Relaxed structures: P4/mmm TaRu(110) on Fm-3m Au(111)

6 cells of TaRu(110) on 12 of Au(111), with [1-10] along [01-1]; the film is strained by +1.4% and −0.6% in the plane and −0.2% along its normal. The learned potential PET-MAD placed the film on the substrate, for up to three pairs of terminations. DFT then relaxed up to 6 Å on each side of the interface, with the rest of the substrate held and the rest of the film rigid, and the same atoms of each slab alone.

The interface (60 Au, 36 Ru and 36 Ta atoms), relaxed in r2SCAN+rVV10:
132
Lattice="-4.361 -7.5535 0 8.722 -5.0357 0 0 0 35.84" pbc="T T F"
Au 4.363 -10.913 6.517
Au 0.001 -8.396 6.517
Au 2.909 -8.396 6.517
Au 5.816 -8.396 6.517
Au -1.452 -5.878 6.517
Au 1.455 -5.878 6.517
Au 4.363 -5.878 6.517
Au 7.27 -5.878 6.517
Au 0.001 -3.36 6.517
Au 2.909 -3.36 6.517
Au 5.816 -3.36 6.517
Au 1.455 -0.842 6.517
Au 2.907 -10.075 8.945
Au -1.453 -7.558 8.945
Au 1.454 -7.558 8.945
Au 4.361 -7.558 8.945
Au -2.907 -5.04 8.945
Au 0 -5.04 8.945
Au 2.907 -5.04 8.945
Au 5.815 -5.04 8.945
Au -1.454 -2.522 8.945
Au 1.454 -2.522 8.945
Au 4.361 -2.522 8.945
Au 0 -0.004 8.945
Au 1.454 -9.232 11.316
Au 4.361 -9.232 11.316
Au -2.907 -6.714 11.316
Au 0 -6.714 11.316
Au 2.907 -6.714 11.316
Au 5.815 -6.714 11.316
Au -1.454 -4.196 11.316
Au 1.454 -4.196 11.316
Au 4.361 -4.196 11.316
Au 7.268 -4.196 11.316
Au 0 -1.679 11.316
Au 2.907 -1.679 11.316
Au 4.332 -10.89 13.615
Au 4.357 -5.84 13.637
Au 1.474 -10.897 13.712
Au -2.883 -8.401 13.695
Au 0.028 -8.399 13.695
Au 2.923 -8.387 13.736
Au 5.834 -8.342 13.66
Au -1.465 -5.859 13.702
Au 1.433 -5.882 13.704
Au 7.34 -5.904 13.653
Au 0.003 -3.365 13.73
Au 2.909 -3.341 13.699
Au 4.435 -12.427 16.031
Au 5.576 -9.927 15.96
Au 4.383 -7.375 16.047
Au 5.976 -5.125 15.958
Au -1.398 -7.565 16.061
Au 1.521 -7.547 16.144
Au -0.137 -5.053 16.129
Au 2.815 -4.97 16.064
Au 4.352 -2.615 16.119
Au 1.367 -2.416 16.151
Au 2.757 -10.035 16.331
Au -1.416 -2.586 16.286
Ta 0.667 -6.349 18.411
Ta -2.049 -4.641 18.381
Ta 5.677 -4.072 18.39
Ta 2.845 -2.568 18.413
Ta -0.107 -1.036 18.422
Ru 4.305 -10.886 18.482
Ta 3.48 -8.142 18.452
Ru 5.833 -6.72 18.468
Ru 0.88 -8.973 18.613
Ru 0.47 -3.697 18.616
Ru -1.793 -7.427 18.727
Ru 3.138 -5.237 18.729
Ta 2.581 -9.842 20.502
Ta -1.132 -2.66 20.496
Ru 5.26 -9.008 20.551
Ta -3.368 -6.676 20.595
Ta 4.585 -6.231 20.591
Ru 6.974 -4.966 20.554
Ru 1.948 -7.113 20.674
Ru -0.78 -5.495 20.668
Ru 4.31 -3.398 20.672
Ru 1.543 -1.84 20.675
Ta -0.434 -8.238 20.782
Ta 1.763 -4.47 20.786
Ta 3.584 -8.084 22.674
Ta -2.239 -4.655 22.741
Ta 5.77 -4.238 22.739
Ta -0.11 -0.912 22.678
Ru 3.943 -10.78 22.777
Ru 1.152 -9.168 22.812
Ru -2.009 -7.314 22.826
Ru 6.098 -6.987 22.777
Ru 3.367 -5.386 22.824
Ru 0.148 -3.552 22.807
Ta 0.657 -6.343 22.881
Ta 2.849 -2.595 22.882
Ta 2.482 -9.924 24.935
Ru 5.024 -8.874 24.935
Ta -0.425 -8.245 24.935
Ru 2.116 -7.195 24.935
Ta -3.332 -6.567 24.935
Ta 4.663 -6.147 24.935
Ru -0.791 -5.517 24.935
Ru 7.204 -5.097 24.935
Ta 1.755 -4.468 24.935
Ru 4.297 -3.419 24.935
Ta -1.152 -2.79 24.935
Ru 1.39 -1.74 24.935
Ru 3.932 -10.76 27.049
Ru 1.024 -9.082 27.049
Ru -1.883 -7.403 27.049
Ru 6.112 -6.984 27.049
Ru 3.205 -5.305 27.049
Ru 0.297 -3.626 27.049
Ta 3.572 -8.034 27.155
Ta 0.665 -6.355 27.155
Ta -2.243 -4.677 27.155
Ta 5.753 -4.257 27.155
Ta 2.845 -2.578 27.155
Ta -0.062 -0.9 27.155
Ru 5.03 -8.87 29.118
Ru 2.122 -7.191 29.118
Ru -0.785 -5.512 29.118
Ru 7.21 -5.093 29.118
Ru 4.303 -3.414 29.118
Ru 1.395 -1.736 29.118
Ta 2.485 -9.918 29.303
Ta -0.423 -8.239 29.303
Ta -3.33 -6.561 29.303
Ta 4.665 -6.141 29.303
Ta 1.758 -4.462 29.303
Ta -1.15 -2.784 29.303

The strained slab of P4/mmm TaRu(110) alone (36 Ru and 36 Ta atoms), relaxed in r2SCAN+rVV10:
72
Lattice="-4.361 -7.5535 0 8.722 -5.0357 0 0 0 24" pbc="T T F"
Ta 3.617 -8.026 6.521
Ta -2.213 -4.671 6.492
Ta 5.785 -4.259 6.521
Ta -0.035 -0.887 6.496
Ru 3.955 -10.752 6.732
Ru 1.179 -9.152 6.793
Ru -1.951 -7.335 6.781
Ru 6.133 -6.981 6.771
Ru 3.315 -5.348 6.819
Ru 0.267 -3.592 6.776
Ta 0.684 -6.407 6.953
Ta 2.919 -2.536 6.957
Ta -3.355 -6.528 8.714
Ta -1.131 -2.779 8.714
Ta 2.564 -9.948 8.761
Ru 5.07 -8.87 8.787
Ru 2.415 -7.349 8.83
Ta 4.727 -6.16 8.796
Ru -1.015 -5.373 8.812
Ru 7.242 -5.103 8.786
Ta 1.776 -4.455 8.796
Ru 4.596 -3.565 8.83
Ru 1.172 -1.582 8.806
Ta -0.386 -8.243 8.857
Ta 0.635 -6.44 10.754
Ta 2.922 -2.475 10.76
Ru -2.051 -7.284 10.944
Ru 6.285 -7.061 10.939
Ru 3.954 -10.75 10.96
Ru 1.265 -9.199 10.959
Ta 3.669 -7.946 11.016
Ru 3.09 -5.215 11.019
Ta -2.227 -4.659 10.987
Ta 5.744 -4.351 11.017
Ru 0.3 -3.604 10.966
Ta -0.052 -0.889 10.984
Ta 2.501 -9.911 13.105
Ru 5.043 -8.861 13.105
Ta -0.407 -8.232 13.105
Ru 2.135 -7.183 13.105
Ta -3.314 -6.554 13.105
Ta 4.681 -6.134 13.105
Ru -0.772 -5.504 13.105
Ru 7.223 -5.084 13.105
Ta 1.774 -4.455 13.105
Ru 4.316 -3.406 13.105
Ta -1.133 -2.777 13.105
Ru 1.408 -1.727 13.105
Ru 3.95 -10.748 15.219
Ru 1.043 -9.069 15.219
Ru -1.865 -7.39 15.219
Ru 6.131 -6.971 15.219
Ru 3.223 -5.292 15.219
Ru 0.316 -3.614 15.219
Ta 3.591 -8.021 15.325
Ta 0.683 -6.342 15.325
Ta -2.224 -4.664 15.325
Ta 5.771 -4.244 15.325
Ta 2.864 -2.566 15.325
Ta -0.043 -0.887 15.325
Ru 5.048 -8.857 17.288
Ru 2.141 -7.178 17.288
Ru -0.767 -5.5 17.288
Ru 7.229 -5.08 17.288
Ru 4.321 -3.401 17.288
Ru 1.414 -1.723 17.288
Ta 2.503 -9.905 17.473
Ta -0.404 -8.226 17.473
Ta -3.312 -6.548 17.473
Ta 4.684 -6.128 17.473
Ta 1.776 -4.45 17.473
Ta -1.131 -2.771 17.473
